Relaxed crystal structures

La3ReO6Cl3 (P63/m), relaxed in r2SCAN+rVV10:
{"group": "P6_3/m", "cell": {"a": 9.402, "c": 5.419}, "sites": [["La", "6h", 0.4052, 0.0922, 0.25], ["Re", "2c", "1/3", "2/3", 0.25], ["O", "12i", 0.1636, 0.5263, 0.023], ["Cl", "6h", 0.0477, 0.807, 0.25]]}

La2ReO5 (I4/m), relaxed in r2SCAN+rVV10:
{"group": "I4/m", "cell": {"a": 8.914, "c": 6.011}, "sites": [["La", "8h", 0.1819, 0.3937, 0], ["Re", "4e", 0, 0, 0.1864], ["O", "16i", 0.0948, 0.187, 0.2584], ["O", "4d", 0, 0.5, 0.25]]}

La4Re6O19 (I23), relaxed in r2SCAN+rVV10:
{"group": "I23", "cell": {"a": 9.013}, "sites": [["La", "8c", 0.1591, 0.1591, 0.1591], ["Re", "12e", 0.1326, 0, 0.5], ["O", "12d", 0.3219, 0, 0], ["O", "24f", 0.3423, 0.2837, 0.9766], ["O", "2a", 0, 0, 0]]}

La2ReO4Cl2 (Cmmm), relaxed in r2SCAN+rVV10:
{"group": "Cmmm", "cell": {"a": 19.643, "b": 5.973, "c": 5.891}, "sites": [["La", "4g", 0.3656, 0, 0], ["La", "4h", 0.1379, 0, 0.5], ["Re", "4g", 0.0574, 0, 0], ["O", "16r", 0.0817, 0.2198, 0.2231], ["Cl", "4g", 0.2129, 0, 0], ["Cl", "4h", 0.3001, 0, 0.5]]}

LaReO4(CO3) (P21), relaxed in r2SCAN+rVV10:
{"group": "P2_1", "cell": {"a": 7.248, "b": 8.312, "c": 5.07, "beta": 104.17}, "sites": [["La", "2a", 0.1146, 0, 0.2805], ["C", "2a", 0.9728, 0.3331, 0.2455], ["Re", "2a", 0.4478, 0.3783, 0.0569], ["O", "2a", 0.9913, 0.2585, 0.0323], ["O", "2a", 1.0018, 0.2588, 0.474], ["O", "2a", 0.9251, 0.4817, 0.2307], ["O", "2a", 0.3794, 0.1962, 0.1681], ["O", "2a", 0.2511, 0.4855, 0.8826], ["O", "2a", 0.5979, 0.3421, 0.8468], ["O", "2a", 0.5674, 0.487, 0.3373]]}

LaReO4F2 (P21/c), relaxed in r2SCAN+rVV10:
{"group": "P2_1/c", "cell": {"a": 7.533, "b": 7.518, "c": 8.407, "beta": 113.07}, "sites": [["La", "4e", 0.0595, 0.2655, 0.8953], ["F", "4e", 0.9611, 0.9223, 0.8617], ["F", "4e", -0.0508, 1.096, 0.6029], ["Re", "4e", 0.4326, 0.5278, 0.7495], ["O", "4e", 0.3017, 0.7212, 0.738], ["O", "4e", 0.3978, 0.3749, 0.8886], ["O", "4e", 0.3524, 0.4363, 0.5452], ["O", "4e", 0.6726, 0.5846, 0.8174]]}

LaReO4(CO3) (P21/c), relaxed in r2SCAN+rVV10:
{"group": "P2_1/c", "cell": {"a": 5.059, "b": 8.315, "c": 14.751, "beta": 88.79}, "sites": [["La", "4e", 0.7545, 0.8958, 0.2011], ["C", "4e", 0.7458, 0.2162, 0.2902], ["Re", "4e", 1.0116, 0.2778, 0.0431], ["O", "4e", 0.9671, 0.145, 0.2759], ["O", "4e", 0.5288, 0.1481, 0.2678], ["O", "4e", 0.7416, 0.3601, 0.3234], ["O", "4e", 0.8518, 0.1039, 0.0791], ["O", "4e", 0.1926, 0.3493, 0.1331], ["O", "4e", 0.2191, 0.2325, 0.9514], ["O", "4e", 0.7714, 0.4108, 0.0134]]}

LaReO4(CO3) (Pca21), relaxed in r2SCAN+rVV10:
{"group": "Pca2_1", "cell": {"a": 9.759, "b": 7.305, "c": 8.854}, "sites": [["La", "4a", 0.1205, 0.0944, 0], ["C", "4a", 0.1241, 0.0271, 0.3314], ["Re", "4a", 0.462, 0.3976, 0.1227], ["O", "4a", 0.2315, 0.083, 0.2613], ["O", "4a", 0.0081, 0.0245, 0.2648], ["O", "4a", 0.1344, 0.974, 0.47], ["O", "4a", 0.3091, 0.3647, 0.0282], ["O", "4a", 0.4411, 0.3494, 0.3119], ["O", "4a", 0.5871, 0.2572, 0.0464], ["O", "4a", 0.5117, 0.6237, 0.1125]]}

LaReO4(CO3) (Iba2), relaxed in r2SCAN+rVV10:
{"group": "Iba2", "cell": {"a": 9.894, "b": 14.758, "c": 8.837}, "sites": [["La", "8c", 0.8702, 0.2922, 0], ["C", "8c", 0.8756, 0.2587, 0.3315], ["Re", "8c", 0.2042, 0.4444, 0.1218], ["O", "8c", 0.983, 0.2833, 0.2608], ["O", "8c", 0.7608, 0.262, 0.2647], ["O", "8c", 0.8839, 0.2315, 0.4695], ["O", "8c", 0.058, 0.4161, 0.0268], ["O", "8c", 0.1841, 0.4211, 0.3116], ["O", "8c", 0.3374, 0.3822, 0.048], ["O", "8c", 0.2337, 0.5594, 0.1077]]}

LaRe3O12 (P63/m), relaxed in r2SCAN+rVV10:
{"group": "P6_3/m", "cell": {"a": 9.678, "c": 6.486}, "sites": [["La", "2c", "1/3", "2/3", 0.25], ["Re", "6h", 0.3888, 0.2897, 0.25], ["O", "12i", 0.4588, 0.2388, 0.032], ["O", "6h", 0.4604, 0.4941, 0.25], ["O", "6h", 0.187, 0.1887, 0.25]]}
